Relaxed structures: P6/mmm YGa2(0001) on P63/mcm Ti5Si3(0001)

3 cells of YGa2(0001) on 1 of Ti5Si3(0001), with [01-10] along [11-20]; the film is strained by +3.2% and +3.2% in the plane and −4.2% along its normal. The learned potential PET-MAD placed the film on the substrate, for up to three pairs of terminations. DFT then relaxed up to 6 Å on each side of the interface, with the rest of the substrate held and the rest of the film rigid, and the same atoms of each slab alone.

The interface (18 Ga, 15 Si, 25 Ti and 9 Y atoms), relaxed in r2SCAN+rVV10:
67
Lattice="7.44 0 0 -3.72 6.4432 0 0 0 35.84" pbc="T T F"
Si 2.897 0.001 6.717
Si -1.446 2.507 6.719
Si 2.274 3.939 6.72
Ti 5.627 0.003 6.818
Ti 0.911 1.574 6.814
Ti -2.811 4.874 6.817
Ti 3.72 2.148 7.783
Ti -0.001 4.296 7.783
Si 4.505 0 9.202
Ti -0.922 1.597 9.239
Si 1.468 2.542 9.2
Si -2.252 3.9 9.201
Ti 2.799 4.844 9.239
Ti -1.875 6.442 9.236
Ti 3.72 2.148 10.471
Ti 0 4.295 10.471
Si 2.918 0 11.752
Ti 5.58 0 11.752
Ti 0.93 1.611 11.752
Si -1.459 2.527 11.752
Si 2.261 3.916 11.752
Ti -2.79 4.832 11.752
Ti 3.719 2.147 13.024
Ti 0 4.294 13.024
Ti 1.841 0 14.289
Ti -0.92 1.594 14.289
Si 1.469 2.543 14.312
Si -2.252 3.9 14.308
Ti 2.799 4.847 14.29
Si 0.784 6.442 14.308
Ti 3.722 2.146 15.59
Ti -0.002 4.295 15.59
Si 2.227 3.856 16.747
Ti 0.905 1.567 16.805
Si 5.949 2.58 16.754
Ti 4.623 4.872 16.805
Si -0.739 6.442 16.753
Ti 1.909 6.439 16.805
Ti 3.719 2.147 18.166
Ti 0 4.294 18.166
Ga 6.351 1.885 19.19
Ga 2.632 4.557 19.184
Ga -1.543 6.442 19.189
Ga 1.324 2.291 19.647
Ga 5.043 4.15 19.646
Ga 1.073 6.442 19.646
Y 0.001 0 21.429
Y 3.721 2.148 21.468
Y 0.001 4.295 21.468
Ga 2.481 0 23.319
Ga -1.239 2.148 23.319
Ga 2.48 4.294 23.315
Ga 4.966 0 23.573
Ga 1.239 2.144 23.57
Ga -2.481 4.3 23.573
Y 3.72 2.145 25.38
Y 0 4.293 25.38
Y 3.72 6.441 25.38
Ga 4.955 0 27.383
Ga 1.235 2.147 27.383
Ga 6.196 2.147 27.368
Ga 2.476 4.295 27.368
Ga 4.955 4.295 27.383
Ga -1.244 6.442 27.368
Y 3.711 2.146 29.146
Y -0.009 4.294 29.146
Y 3.711 6.441 29.146

The strained slab of P6/mmm YGa2(0001) alone (18 Ga and 9 Y atoms), relaxed in r2SCAN+rVV10:
27
Lattice="7.44 0 0 -3.72 6.4432 0 0 0 22.4" pbc="T T F"
Ga 1.242 2.141 6.635
Ga 6.201 2.14 6.638
Ga 2.481 4.288 6.636
Ga 4.962 4.288 6.637
Ga -1.239 6.436 6.638
Ga 1.242 6.436 6.636
Y 3.721 2.141 8.246
Y 0.002 4.288 8.246
Y 3.721 6.436 8.246
Ga 1.242 2.141 10.245
Ga 6.201 2.139 10.246
Ga 2.481 4.287 10.249
Ga 4.962 4.289 10.242
Ga -1.239 6.435 10.245
Ga 1.242 6.437 10.243
Y 3.722 2.14 12.107
Y 0.002 4.288 12.107
Y 3.722 6.436 12.107
Ga 1.238 2.142 14.11
Ga 6.198 2.142 14.095
Ga 2.478 4.29 14.095
Ga 4.958 4.29 14.11
Ga -1.242 6.438 14.095
Ga 1.238 6.438 14.11
Y 3.713 2.141 15.873
Y -0.007 4.289 15.873
Y 3.713 6.437 15.873

The interface (18 Ga, 15 Si, 25 Ti and 9 Y atoms), relaxed in r2SCAN+rVV10:
67
Lattice="7.44 0 0 -3.72 6.4432 0 0 0 36" pbc="T T F"
Ti 3.717 2.154 6.516
Ti -0.004 4.294 6.516
Si 2.938 0.001 7.69
Si -1.47 2.546 7.696
Si 2.251 3.902 7.693
Ti 5.593 0.002 7.935
Ti 0.925 1.598 7.934
Ti -2.797 4.849 7.934
Ti 3.72 2.147 9.013
Ti -0.001 4.296 9.013
Ti -0.928 1.607 10.314
Ti 2.793 4.834 10.315
Ti -1.861 6.441 10.314
Si 1.461 2.529 10.354
Si -2.259 3.912 10.355
Si 0.801 6.442 10.355
Ti 3.72 2.148 11.591
Ti -0.001 4.295 11.591
Si 2.918 0 12.869
Ti 5.58 0 12.869
Ti 0.93 1.611 12.869
Si -1.459 2.527 12.869
Si 2.261 3.916 12.869
Ti -2.79 4.832 12.869
Ti 3.719 2.148 14.151
Ti 0.001 4.295 14.15
Ti 6.509 1.609 15.439
Si 1.469 2.543 15.403
Si 5.19 3.895 15.402
Ti 2.789 4.83 15.437
Ti -1.861 6.441 15.44
Si 0.78 6.442 15.401
Ti 3.718 2.147 16.804
Ti 0.001 4.294 16.804
Ti 5.602 0.001 17.764
Ti 0.921 1.595 17.771
Ti -2.799 4.852 17.764
Si -1.443 2.498 18.035
Si 2.28 3.949 18.042
Si -0.835 6.442 18.037
Y 3.721 2.145 19.971
Y -0.001 4.293 19.971
Y 3.716 6.431 20.241
Ga 1.256 2.173 21.752
Ga 4.979 4.256 21.764
Ga 1.2 6.438 21.762
Ga 6.203 2.133 22.197
Ga 2.481 4.293 22.195
Ga -1.25 6.437 22.197
Y 3.719 2.141 23.957
Y -0.002 4.29 23.957
Y 3.718 6.436 23.974
Ga 6.199 2.142 25.848
Ga 2.479 4.29 25.848
Ga -1.241 6.437 25.848
Ga 1.239 2.142 25.864
Ga 4.959 4.289 25.864
Ga 1.239 6.437 25.864
Y 3.718 2.141 27.843
Y -0.002 4.289 27.843
Y 3.718 6.437 27.843
Ga 1.235 2.139 29.541
Ga 6.194 2.14 29.541
Ga 2.474 4.288 29.541
Ga 4.954 4.287 29.541
Ga -1.246 6.435 29.541
Ga 1.235 6.435 29.541

The strained slab of P6/mmm YGa2(0001) alone (18 Ga and 9 Y atoms), relaxed in r2SCAN+rVV10:
27
Lattice="7.44 0 0 -3.72 6.4432 0 0 0 22.4" pbc="T T F"
Y 3.717 2.135 6.611
Y -0.003 4.284 6.611
Y 3.717 6.431 6.611
Ga 1.237 2.136 8.285
Ga 6.196 2.135 8.287
Ga 2.476 4.282 8.286
Ga 4.957 4.284 8.284
Ga -1.244 6.43 8.289
Ga 1.237 6.432 8.286
Y 3.718 2.136 10.317
Y -0.002 4.283 10.317
Y 3.717 6.431 10.317
Ga 1.238 2.135 12.19
Ga 6.198 2.136 12.175
Ga 2.478 4.284 12.175
Ga 4.958 4.283 12.19
Ga -1.242 6.431 12.175
Ga 1.238 6.431 12.19
Y 3.717 2.135 14.169
Y -0.003 4.283 14.169
Y 3.717 6.431 14.169
Ga 1.233 2.133 15.867
Ga 6.193 2.134 15.867
Ga 2.473 4.282 15.867
Ga 4.953 4.281 15.867
Ga -1.247 6.429 15.867
Ga 1.233 6.429 15.867

The interface (18 Ga, 15 Si, 25 Ti and 9 Y atoms), relaxed in r2SCAN+rVV10:
67
Lattice="7.44 0 0 -3.72 6.4432 0 0 0 35.84" pbc="T T F"
Si 2.897 0.001 6.722
Si -1.446 2.507 6.724
Si 2.274 3.939 6.725
Ti 5.627 0.003 6.823
Ti 0.911 1.574 6.819
Ti -2.811 4.874 6.822
Ti 3.72 2.148 7.788
Ti -0.001 4.296 7.788
Si 4.505 0 9.207
Ti -0.922 1.597 9.244
Si 1.468 2.542 9.205
Si -2.252 3.9 9.207
Ti 2.799 4.844 9.245
Ti -1.875 6.442 9.241
Ti 3.72 2.148 10.476
Ti 0 4.295 10.476
Si 2.918 0 11.757
Ti 5.58 0 11.757
Ti 0.93 1.611 11.757
Si -1.459 2.527 11.757
Si 2.261 3.916 11.757
Ti -2.79 4.832 11.757
Ti 3.722 2.147 13.028
Ti 0 4.296 13.028
Ti 1.861 0 14.319
Si 4.522 0 14.288
Ti -0.928 1.61 14.318
Si 1.462 2.528 14.286
Si -2.258 3.914 14.288
Ti 2.792 4.833 14.319
Ti 3.723 2.147 15.57
Ti 0.003 4.295 15.57
Ti 5.554 0 16.802
Ti 0.95 1.638 16.8
Ti -2.771 4.805 16.803
Si -1.45 2.516 16.889
Si 2.271 3.927 16.89
Si -0.81 6.442 16.889
Ti 3.725 2.147 18.095
Ti 0.004 4.295 18.095
Y -1.088 1.897 19.72
Y 2.631 4.541 19.722
Y -1.52 6.442 19.721
Ga 3.731 2.145 21.224
Ga 0.007 4.296 21.223
Ga 0.009 -0.001 21.695
Ga 1.273 2.187 21.832
Ga -2.447 4.253 21.839
Ga 1.202 6.442 21.839
Y 2.506 0.001 23.617
Y -1.236 2.16 23.617
Y 2.484 4.282 23.618
Ga 0.012 0 25.515
Ga 4.971 0.001 25.5
Ga 1.252 2.148 25.5
Ga 3.732 2.148 25.515
Ga -2.468 4.296 25.5
Ga 0.012 4.296 25.515
Y 2.491 0 27.494
Y -1.229 2.148 27.494
Y 2.491 4.295 27.494
Ga 1.246 2.146 29.192
Ga 3.727 2.146 29.192
Ga -2.474 4.294 29.192
Ga 0.007 4.294 29.192
Ga -3.713 6.441 29.192
Ga 1.246 6.442 29.192
